Relaxed structures from a DFT study of Si2H6 adsorbed on Si/Ti-terminated C54-TiSi2(131) (axes a < b < c)

They can include metastable forms and reference structures, such as a clean host or a free molecule. Learned potentials proposed many of the starting structures, and made any amorphous part.

A slab (H6Si50Ti24), relaxed in rev-vdW-DF2 with the first 36 atoms held:
80
Lattice="11.2998 0 0 -0.3276 9.7828 0 0 0 25" pbc="T T F"
Ti 2.534 0.134 6.02
Si -0.004 1.211 6
Si 8.731 2.317 6.04
Ti 6.192 3.394 6.02
Si 3.653 4.472 6
Si 1.088 5.578 6.04
Ti 9.849 6.655 6.02
Si 7.311 7.733 6
Si 4.746 8.839 6.04
Si 6.667 0.95 6.575
Si 4.103 2.057 6.615
Ti 1.564 3.134 6.596
Si 10.325 4.211 6.575
Si 7.76 5.317 6.615
Ti 5.221 6.395 6.596
Si 2.682 7.472 6.575
Si 0.117 8.578 6.615
Ti 8.879 9.656 6.596
Si 4.083 0.167 8.302
Si 1.518 1.274 8.342
Ti 10.279 2.351 8.322
Si 7.74 3.428 8.302
Si 5.175 4.535 8.342
Ti 2.636 5.612 8.322
Si 0.098 6.689 8.302
Si 8.832 7.796 8.342
Ti 6.294 8.873 8.322
Si 8.189 1.013 8.918
Ti 5.651 2.09 8.898
Si 3.112 3.168 8.878
Si 0.547 4.274 8.918
Ti 9.308 5.351 8.898
Si 6.769 6.428 8.878
Si 4.204 7.535 8.918
Ti 1.666 8.612 8.898
Si 10.427 9.69 8.878
Si 0.526 2.391 10.618
Si 4.179 5.646 10.642
Si 7.831 8.916 10.623
Si 5.609 0.247 10.674
Ti 3.049 1.317 10.675
Si 9.246 3.51 10.68
Ti 6.713 4.587 10.669
Si 1.62 6.779 10.686
Ti 10.351 7.861 10.652
Si 0.954 0.001 11.243
Ti 9.735 1.045 11.192
Si 7.226 2.139 11.18
Si 10.864 5.41 11.167
Ti 5.759 7.559 11.187
Si 3.24 8.655 11.195
Si 4.626 3.243 11.269
Ti 2.087 4.295 11.284
Si 8.262 6.528 11.284
Ti 7.131 0.273 12.889
Si 4.687 1.258 12.905
Ti 10.779 3.508 12.87
Si 8.335 4.542 12.887
Si 0.609 7.875 12.879
Si 1.962 2.417 12.988
Si 5.658 5.759 12.987
Ti 3.111 6.805 12.967
Si 9.286 9.013 12.967
Ti 6.217 3.251 13.448
Si 3.759 4.221 13.417
Si 0.915 5.471 13.368
Si 11.231 1.043 13.512
Si 8.758 2.082 13.532
Ti 9.844 6.549 13.495
Si 7.293 7.573 13.497
Si 4.825 8.576 13.504
Ti 2.236 9.743 13.468
H 2.734 6.274 14.705
Si 2.232 7.79 15.275
H 2.068 9.419 15.325
H 10.005 7.064 15.351
Si 0.058 7.222 16.111
H 3.074 7.755 16.523
H 0.059 6 16.973
H 10.926 8.38 16.96

A slab (H6Si50Ti24), relaxed in rev-vdW-DF2 with the first 36 atoms held:
80
Lattice="11.2998 0 0 -0.3276 9.7828 0 0 0 25" pbc="T T F"
Ti 2.534 0.134 6.02
Si -0.004 1.211 6
Si 8.731 2.317 6.04
Ti 6.192 3.394 6.02
Si 3.653 4.472 6
Si 1.088 5.578 6.04
Ti 9.849 6.655 6.02
Si 7.311 7.733 6
Si 4.746 8.839 6.04
Si 6.667 0.95 6.575
Si 4.103 2.057 6.615
Ti 1.564 3.134 6.596
Si 10.325 4.211 6.575
Si 7.76 5.317 6.615
Ti 5.221 6.395 6.596
Si 2.682 7.472 6.575
Si 0.117 8.578 6.615
Ti 8.879 9.656 6.596
Si 4.083 0.167 8.302
Si 1.518 1.274 8.342
Ti 10.279 2.351 8.322
Si 7.74 3.428 8.302
Si 5.175 4.535 8.342
Ti 2.636 5.612 8.322
Si 0.098 6.689 8.302
Si 8.832 7.796 8.342
Ti 6.294 8.873 8.322
Si 8.189 1.013 8.918
Ti 5.651 2.09 8.898
Si 3.112 3.168 8.878
Si 0.547 4.274 8.918
Ti 9.308 5.351 8.898
Si 6.769 6.428 8.878
Si 4.204 7.535 8.918
Ti 1.666 8.612 8.898
Si 10.427 9.69 8.878
Si 0.522 2.386 10.643
Si 4.174 5.656 10.623
Si 7.841 8.913 10.618
Si 5.588 0.25 10.68
Ti 3.055 1.327 10.67
Si 9.262 3.518 10.686
Ti 6.693 4.6 10.652
Si 1.624 6.769 10.673
Ti 10.364 7.839 10.675
Si 7.206 2.15 11.167
Ti 2.102 4.298 11.186
Si 10.883 5.393 11.195
Si 8.269 6.523 11.243
Ti 5.75 7.567 11.192
Si 3.24 8.662 11.18
Ti 9.729 1.034 11.284
Si 4.605 3.268 11.284
Si 0.64 9.766 11.27
Ti 7.121 0.247 12.87
Si 4.678 1.282 12.888
Si 8.251 4.614 12.878
Ti 3.146 6.795 12.889
Si 0.703 7.78 12.904
Si 2 2.499 12.988
Ti 10.752 3.545 12.968
Si 5.628 5.753 12.967
Si 9.278 8.938 12.989
Si 0.101 0.96 13.418
Si 8.557 2.21 13.369
Ti 2.231 9.773 13.448
Ti 6.187 3.289 13.496
Si 3.636 4.312 13.496
Si 1.169 5.314 13.504
Ti 9.879 6.481 13.467
Si 7.245 7.566 13.512
Si 4.773 8.604 13.532
H 10.387 3.015 14.71
Si 9.875 4.53 15.276
H 9.709 6.16 15.325
H 6.349 3.802 15.356
Si 7.702 3.964 16.116
H 10.714 4.498 16.525
H 7.707 2.744 16.981
H 7.271 5.123 16.964

A slab (H6Si50Ti24), relaxed in rev-vdW-DF2 with the first 36 atoms held:
80
Lattice="11.2998 0 0 -0.3276 9.7828 0 0 0 25" pbc="T T F"
Ti 2.534 0.134 6.02
Si -0.004 1.211 6
Si 8.731 2.317 6.04
Ti 6.192 3.394 6.02
Si 3.653 4.472 6
Si 1.088 5.578 6.04
Ti 9.849 6.655 6.02
Si 7.311 7.733 6
Si 4.746 8.839 6.04
Si 6.667 0.95 6.575
Si 4.103 2.057 6.615
Ti 1.564 3.134 6.596
Si 10.325 4.211 6.575
Si 7.76 5.317 6.615
Ti 5.221 6.395 6.596
Si 2.682 7.472 6.575
Si 0.117 8.578 6.615
Ti 8.879 9.656 6.596
Si 4.083 0.167 8.302
Si 1.518 1.274 8.342
Ti 10.279 2.351 8.322
Si 7.74 3.428 8.302
Si 5.175 4.535 8.342
Ti 2.636 5.612 8.322
Si 0.098 6.689 8.302
Si 8.832 7.796 8.342
Ti 6.294 8.873 8.322
Si 8.189 1.013 8.918
Ti 5.651 2.09 8.898
Si 3.112 3.168 8.878
Si 0.547 4.274 8.918
Ti 9.308 5.351 8.898
Si 6.769 6.428 8.878
Si 4.204 7.535 8.918
Ti 1.666 8.612 8.898
Si 10.427 9.69 8.878
Si 0.52 2.397 10.621
Si 4.184 5.654 10.621
Si 7.835 8.911 10.643
Si 5.598 0.262 10.698
Ti 3.039 1.335 10.665
Si 9.269 3.51 10.68
Ti 6.708 4.582 10.676
Si 1.613 6.775 10.679
Ti 10.369 7.85 10.668
Ti 9.749 1.035 11.167
Si 7.221 2.141 11.182
Ti 2.093 4.306 11.2
Si 10.886 5.405 11.181
Si 3.232 8.672 11.176
Si 0.951 0.004 11.266
Si 4.609 3.264 11.252
Si 8.283 6.505 11.267
Ti 5.744 7.562 11.279
Si 4.612 1.341 12.921
Ti 10.801 3.545 12.892
Si 8.341 4.538 12.936
Ti 3.142 6.784 12.881
Si 0.691 7.805 12.883
Ti 7.108 0.298 12.968
Si 1.975 2.485 12.967
Si 5.627 5.689 12.977
Si 9.315 9.026 12.976
Ti 2.512 0.022 13.447
Si 8.821 2.084 13.434
Ti 9.874 6.522 13.45
Si 7.409 7.49 13.413
Si 4.589 8.727 13.428
Si -0.024 1.05 13.47
Ti 6.219 3.232 13.463
Si 3.602 4.307 13.492
Si 1.109 5.366 13.53
H 6.606 9.61 14.741
H 6.434 2.973 15.337
Si 6.701 1.364 15.381
H 5.428 0.99 16.102
H 9.341 0.237 16.765
H 9.255 2.663 16.828
Si 8.444 1.416 16.971
H 7.898 1.361 18.364

A slab (H6Si50Ti24), relaxed in rev-vdW-DF2 with the first 36 atoms held:
80
Lattice="11.2998 0 0 -0.3276 9.7828 0 0 0 25" pbc="T T F"
Ti 2.534 0.134 6.02
Si -0.004 1.211 6
Si 8.731 2.317 6.04
Ti 6.192 3.394 6.02
Si 3.653 4.472 6
Si 1.088 5.578 6.04
Ti 9.849 6.655 6.02
Si 7.311 7.733 6
Si 4.746 8.839 6.04
Si 6.667 0.95 6.575
Si 4.103 2.057 6.615
Ti 1.564 3.134 6.596
Si 10.325 4.211 6.575
Si 7.76 5.317 6.615
Ti 5.221 6.395 6.596
Si 2.682 7.472 6.575
Si 0.117 8.578 6.615
Ti 8.879 9.656 6.596
Si 4.083 0.167 8.302
Si 1.518 1.274 8.342
Ti 10.279 2.351 8.322
Si 7.74 3.428 8.302
Si 5.175 4.535 8.342
Ti 2.636 5.612 8.322
Si 0.098 6.689 8.302
Si 8.832 7.796 8.342
Ti 6.294 8.873 8.322
Si 8.189 1.013 8.918
Ti 5.651 2.09 8.898
Si 3.112 3.168 8.878
Si 0.547 4.274 8.918
Ti 9.308 5.351 8.898
Si 6.769 6.428 8.878
Si 4.204 7.535 8.918
Ti 1.666 8.612 8.898
Si 10.427 9.69 8.878
Si 0.527 2.39 10.618
Si 4.179 5.646 10.642
Si 7.832 8.916 10.623
Si 5.609 0.247 10.673
Ti 3.05 1.317 10.674
Si 9.246 3.51 10.68
Ti 6.713 4.587 10.67
Si 1.62 6.778 10.686
Ti 10.351 7.861 10.652
Si 0.954 0.001 11.244
Ti 9.735 1.045 11.192
Si 7.226 2.139 11.18
Si 10.864 5.41 11.167
Ti 5.759 7.559 11.186
Si 3.24 8.655 11.195
Si 4.625 3.243 11.27
Ti 2.088 4.294 11.284
Si 8.263 6.528 11.284
Ti 7.132 0.273 12.889
Si 4.687 1.257 12.905
Ti 10.779 3.508 12.869
Si 8.335 4.542 12.888
Si 0.609 7.873 12.877
Si 1.964 2.416 12.988
Si 5.658 5.76 12.988
Ti 3.112 6.805 12.966
Si 9.287 9.013 12.968
Ti 6.217 3.251 13.448
Si 3.759 4.221 13.418
Si 0.915 5.47 13.368
Si 11.231 1.043 13.512
Si 8.758 2.082 13.532
Ti 9.845 6.549 13.497
Si 7.294 7.573 13.496
Si 4.826 8.575 13.504
Ti 2.237 9.741 13.469
H 2.768 6.274 14.71
Si 2.239 7.784 15.275
H 2.061 9.413 15.325
H 10.018 7.058 15.359
Si 0.073 7.198 16.119
H 3.08 7.759 16.524
H 0.083 5.96 16.959
H 10.947 8.339 16.995

A slab (H6Si50Ti24), relaxed in rev-vdW-DF2 with the first 36 atoms held:
80
Lattice="11.2998 0 0 -0.3276 9.7828 0 0 0 25" pbc="T T F"
Ti 2.534 0.134 6.02
Si -0.004 1.211 6
Si 8.731 2.317 6.04
Ti 6.192 3.394 6.02
Si 3.653 4.472 6
Si 1.088 5.578 6.04
Ti 9.849 6.655 6.02
Si 7.311 7.733 6
Si 4.746 8.839 6.04
Si 6.667 0.95 6.575
Si 4.103 2.057 6.615
Ti 1.564 3.134 6.596
Si 10.325 4.211 6.575
Si 7.76 5.317 6.615
Ti 5.221 6.395 6.596
Si 2.682 7.472 6.575
Si 0.117 8.578 6.615
Ti 8.879 9.656 6.596
Si 4.083 0.167 8.302
Si 1.518 1.274 8.342
Ti 10.279 2.351 8.322
Si 7.74 3.428 8.302
Si 5.175 4.535 8.342
Ti 2.636 5.612 8.322
Si 0.098 6.689 8.302
Si 8.832 7.796 8.342
Ti 6.294 8.873 8.322
Si 8.189 1.013 8.918
Ti 5.651 2.09 8.898
Si 3.112 3.168 8.878
Si 0.547 4.274 8.918
Ti 9.308 5.351 8.898
Si 6.769 6.428 8.878
Si 4.204 7.535 8.918
Ti 1.666 8.612 8.898
Si 10.427 9.69 8.878
Si 0.533 2.379 10.643
Si 9.294 3.476 10.634
Si 4.167 5.656 10.629
Si 7.831 8.919 10.614
Si 5.589 0.263 10.685
Ti 3.057 1.328 10.67
Ti 6.702 4.606 10.695
Si 1.61 6.77 10.679
Ti 10.358 7.837 10.669
Ti 9.742 1.028 11.229
Si 7.224 2.154 11.176
Ti 2.095 4.299 11.196
Si 10.881 5.38 11.187
Ti 5.734 7.577 11.177
Si 3.235 8.668 11.171
Si 4.603 3.272 11.289
Si 8.257 6.544 11.294
Si 0.638 9.765 11.261
Si 8.363 4.548 12.803
Ti 7.119 0.278 12.878
Si 4.684 1.307 12.904
Ti 3.134 6.816 12.88
Si 0.681 7.813 12.922
Si 2.022 2.469 12.963
Ti 10.8 3.511 12.974
Si 5.59 5.775 12.989
Si 9.263 8.965 12.965
Si 0.056 0.948 13.408
Si 8.666 2.141 13.428
Ti 2.234 9.776 13.448
Ti 6.24 3.322 13.51
Si 3.593 4.348 13.501
Si 1.106 5.402 13.451
Ti 9.825 6.516 13.512
Si 7.206 7.603 13.481
Si 4.763 8.621 13.517
H 11.058 3.461 14.914
H 6.836 3.785 15.208
Si 8.101 4.944 15.193
H 9.279 6.216 15.236
Si 9.872 3.551 15.929
H 7.372 5.713 16.251
H 9.615 2.169 16.438
H 10.621 4.307 16.992
